Relaxed crystal structures

GeSbSe2I (C2/m), relaxed in optB86b-vdW:
{"group": "C2/m", "cell": {"a": 13.346, "b": 4.077, "c": 10.46, "beta": 90.78}, "sites": [["Ge", "2a", 0, 0, 0], ["Ge", "2c", 0, 0, 0.5], ["Sb", "4i", 0.2898, 0, 0.1806], ["Se", "4i", 0.0769, 0, 0.7551], ["Se", "4i", 0.3588, 0, 0.9409], ["I", "4i", 0.3571, 0, 0.5887]]}

SbSeI (Pnma), relaxed in optB86b-vdW:
{"group": "Pnma", "cell": {"a": 8.725, "b": 4.138, "c": 10.532}, "sites": [["Sb", "4c", 0.1208, 0.25, 0.1285], ["Se", "4c", 0.832, 0.25, 0.0484], ["I", "4c", 0.5171, 0.25, 0.8263]]}

SbTeI (C2/m), relaxed in optB86b-vdW:
{"group": "C2/m", "cell": {"a": 13.79, "b": 4.244, "c": 9.252, "beta": 128.54}, "sites": [["Sb", "4i", 0.3665, 0, 0.2478], ["Te", "4i", 0.3268, 0, 0.9043], ["I", "4i", 0.0819, 0, 0.3655]]}

Ba2SbI (R-3m), relaxed in optB86b-vdW:
{"group": "R-3m", "cell": {"a": 5.024, "c": 24.487}, "sites": [["Ba", "6c", 0, 0, 0.2603], ["Sb", "3a", 0, 0, 0], ["I", "3b", 0, 0, 0.5]]}

Cs5SbI2 (P4/mmm), relaxed in optB86b-vdW:
{"group": "P4/mmm", "cell": {"a": 6.172, "c": 10.034}, "sites": [["Sb", "1a", 0, 0, 0], ["Cs", "1c", 0.5, 0.5, 0], ["Cs", "4i", 0, 0.5, 0.2712], ["I", "1b", 0, 0, 0.5], ["I", "1d", 0.5, 0.5, 0.5]]}

Cs2CaSbI (P4/nmm), relaxed in optB86b-vdW:
{"group": "P4/nmm", "origin": 2, "cell": {"a": 5.367, "c": 16.615}, "sites": [["Ca", "2a", 0.75, 0.25, 0], ["Sb", "2c", 0.25, 0.25, 0.101], ["Cs", "2c", 0.25, 0.25, 0.8166], ["Cs", "2c", 0.25, 0.25, 0.3666], ["I", "2c", 0.25, 0.25, 0.5954]]}

Rb2SrSbI (P4/nmm), relaxed in optB86b-vdW:
{"group": "P4/nmm", "origin": 2, "cell": {"a": 5.392, "c": 16.19}, "sites": [["Sr", "2a", 0.75, 0.25, 0], ["Sb", "2c", 0.25, 0.25, 0.1178], ["Rb", "2c", 0.25, 0.25, 0.8096], ["Rb", "2c", 0.25, 0.25, 0.3719], ["I", "2c", 0.25, 0.25, 0.5963]]}

Rb2MgSbI (P4/nmm), no spin, relaxed in optB86b-vdW:
{"group": "P4/nmm", "origin": 2, "cell": {"a": 4.975, "c": 15.864}, "sites": [["Mg", "2a", 0.75, 0.25, 0], ["Sb", "2c", 0.25, 0.25, 0.1016], ["Rb", "2c", 0.25, 0.25, 0.8213], ["Rb", "2c", 0.25, 0.25, 0.3664], ["I", "2c", 0.25, 0.25, 0.5984]]}

Rb2MgSbI (P4/nmm), relaxed in optB86b-vdW:
{"group": "P4/nmm", "origin": 2, "cell": {"a": 4.974, "c": 15.863}, "sites": [["Mg", "2a", 0.75, 0.25, 0], ["Sb", "2c", 0.25, 0.25, 0.1016], ["Rb", "2c", 0.25, 0.25, 0.8213], ["Rb", "2c", 0.25, 0.25, 0.3664], ["I", "2c", 0.25, 0.25, 0.5984]]}

K2MgSbI (P4/nmm), relaxed in optB86b-vdW:
{"group": "P4/nmm", "origin": 2, "cell": {"a": 4.851, "c": 15.318}, "sites": [["Mg", "2a", 0.75, 0.25, 0], ["Sb", "2c", 0.25, 0.25, 0.109], ["K", "2c", 0.25, 0.25, 0.8208], ["K", "2c", 0.25, 0.25, 0.3687], ["I", "2c", 0.25, 0.25, 0.601]]}

K2MgSbI (P63/mmc), relaxed in optB86b-vdW:
{"group": "P6_3/mmc", "cell": {"a": 4.835, "c": 18.501}, "sites": [["I", "2a", 0, 0, 0], ["Mg", "2b", 0, 0, 0.25], ["Sb", "2d", "1/3", "2/3", 0.75], ["K", "4f", "1/3", "2/3", 0.112]]}

K2MgSbI (Pmmn), relaxed in optB86b-vdW:
{"group": "Pmmn", "origin": 2, "cell": {"a": 4.97, "b": 4.699, "c": 14.985}, "sites": [["Mg", "2b", 0.25, 0.75, -0.0008], ["Sb", "2a", 0.25, 0.25, 0.1124], ["K", "2a", 0.25, 0.25, 0.8145], ["K", "2b", 0.25, 0.75, 0.3808], ["I", "2b", 0.25, 0.75, 0.6148]]}
